Relaxed structures: Pm-3m SrHg(110) on P-6m2 MoC(10-10)

3 cells of SrHg(110) on 8 of MoC(10-10), with [1-10] along [0001]; the film is strained by +1.0% and −1.8% in the plane and +0.7% along its normal. The learned potential PET-MAD placed the film on the substrate, for up to three pairs of terminations. DFT then relaxed up to 6 Å on each side of the interface, with the rest of the substrate held and the rest of the film rigid, and the same atoms of each slab alone.

The interface (40 C, 15 Hg, 40 Mo and 15 Sr atoms), relaxed in r2SCAN+rVV10:
110
Lattice="5.6394 0 0 0 11.6351 0 0 0 38.4" pbc="T T F"
Mo 2.819 2.904 7.141
Mo 5.639 2.904 7.141
Mo 2.819 5.813 7.141
Mo 5.639 5.813 7.141
Mo 2.819 8.722 7.141
Mo 5.639 8.722 7.141
Mo 2.819 11.63 7.141
Mo 5.639 11.63 7.141
C 1.408 1.449 7.84
C 4.228 1.449 7.84
C 1.408 4.358 7.84
C 4.228 4.358 7.84
C 1.408 7.267 7.84
C 4.228 7.267 7.84
C 1.408 10.175 7.84
C 4.228 10.175 7.84
Mo 2.819 1.454 9.565
Mo 5.639 1.454 9.565
Mo 2.819 4.363 9.565
Mo 5.639 4.363 9.565
Mo 2.819 7.271 9.565
Mo 5.639 7.271 9.565
Mo 2.819 10.18 9.565
Mo 5.639 10.18 9.565
C 1.405 0 10.408
C 4.225 0 10.408
C 1.405 2.909 10.408
C 4.225 2.909 10.408
C 1.405 5.817 10.408
C 4.225 5.817 10.408
C 1.405 8.726 10.408
C 4.225 8.726 10.408
Mo 0 0 12.084
Mo 2.82 0 12.084
Mo 0 2.909 12.084
Mo 2.82 2.909 12.084
Mo 0 5.817 12.084
Mo 2.82 5.817 12.084
Mo 0 8.726 12.084
Mo 2.82 8.726 12.084
C 1.41 1.454 12.924
C 4.229 1.454 12.924
C 1.41 4.363 12.924
C 4.229 4.363 12.924
C 1.41 7.272 12.924
C 4.229 7.272 12.924
C 1.41 10.181 12.924
C 4.229 10.181 12.924
Mo 0.001 1.454 14.593
Mo 2.821 1.456 14.603
Mo 0.001 4.363 14.593
Mo 2.821 4.362 14.603
Mo 0.001 7.272 14.595
Mo 2.82 7.271 14.599
Mo 0.001 10.181 14.595
Mo 2.82 10.182 14.599
C 1.413 0.002 15.428
C 4.226 0.001 15.426
C 1.415 2.909 15.428
C 4.222 2.909 15.44
C 1.413 5.815 15.428
C 4.226 5.816 15.427
C 1.412 8.726 15.434
C 4.229 8.726 15.419
Mo 0.003 0.009 17.085
Mo 0.004 2.909 17.072
Mo 2.824 2.909 17.146
Mo 0.003 5.808 17.085
Mo 2.825 5.826 17.125
Mo 0.002 8.726 17.105
Mo 2.826 8.726 17.113
Mo 2.825 11.626 17.124
C 4.218 7.279 17.748
C 4.218 10.174 17.744
C 1.388 1.464 17.816
C 1.388 4.353 17.815
C 1.386 7.266 17.837
C 1.386 10.186 17.837
C 4.231 1.437 17.866
C 4.231 4.38 17.868
Hg 2.403 1.09 19.999
Hg 2.406 4.707 19.998
Sr 5.236 2.898 20.089
Sr 5.138 6.723 20.113
Hg 2.157 8.712 20.053
Sr 5.137 10.705 20.114
Sr 2.354 6.768 22.843
Sr 2.354 10.659 22.843
Sr 2.383 2.897 22.875
Hg 5.177 8.713 22.931
Hg 5.186 0.978 22.989
Hg 5.186 4.816 22.99
Hg 2.361 0.957 25.665
Sr 5.181 2.896 25.665
Hg 2.361 4.835 25.665
Sr 5.181 6.775 25.665
Hg 2.361 8.714 25.665
Sr 5.181 10.653 25.665
Sr 2.361 2.895 28.436
Sr 2.361 6.774 28.436
Sr 2.361 10.652 28.436
Hg 5.18 0.959 28.513
Hg 5.18 4.837 28.513
Hg 5.18 8.716 28.513
Hg 2.357 0.953 31.15
Hg 2.357 4.831 31.15
Hg 2.357 8.709 31.15
Sr 5.181 2.894 31.291
Sr 5.181 6.772 31.291
Sr 5.181 10.651 31.291

The strained slab of Pm-3m SrHg(110) alone (15 Hg and 15 Sr atoms), relaxed in r2SCAN+rVV10:
30
Lattice="5.6394 0 0 0 11.6351 0 0 0 25.6" pbc="T T F"
Sr 5.183 2.893 7.174
Sr 5.183 6.771 7.174
Sr 5.183 10.65 7.174
Hg 2.36 0.951 7.317
Hg 2.36 4.83 7.317
Hg 2.36 8.708 7.317
Hg 5.18 0.958 9.951
Sr 2.361 2.893 10.029
Hg 5.18 4.836 9.951
Sr 2.361 6.771 10.029
Hg 5.18 8.714 9.951
Sr 2.361 10.65 10.029
Hg 2.36 0.955 12.801
Sr 5.18 2.894 12.801
Hg 2.36 4.833 12.801
Sr 5.18 6.772 12.801
Hg 2.36 8.711 12.801
Sr 5.18 10.651 12.801
Hg 5.179 0.957 15.649
Sr 2.36 2.893 15.571
Hg 5.179 4.835 15.649
Sr 2.36 6.771 15.571
Hg 5.179 8.713 15.649
Sr 2.36 10.65 15.571
Hg 2.356 0.951 18.285
Hg 2.356 4.829 18.285
Hg 2.356 8.707 18.285
Sr 5.18 2.892 18.426
Sr 5.18 6.77 18.426
Sr 5.18 10.649 18.426
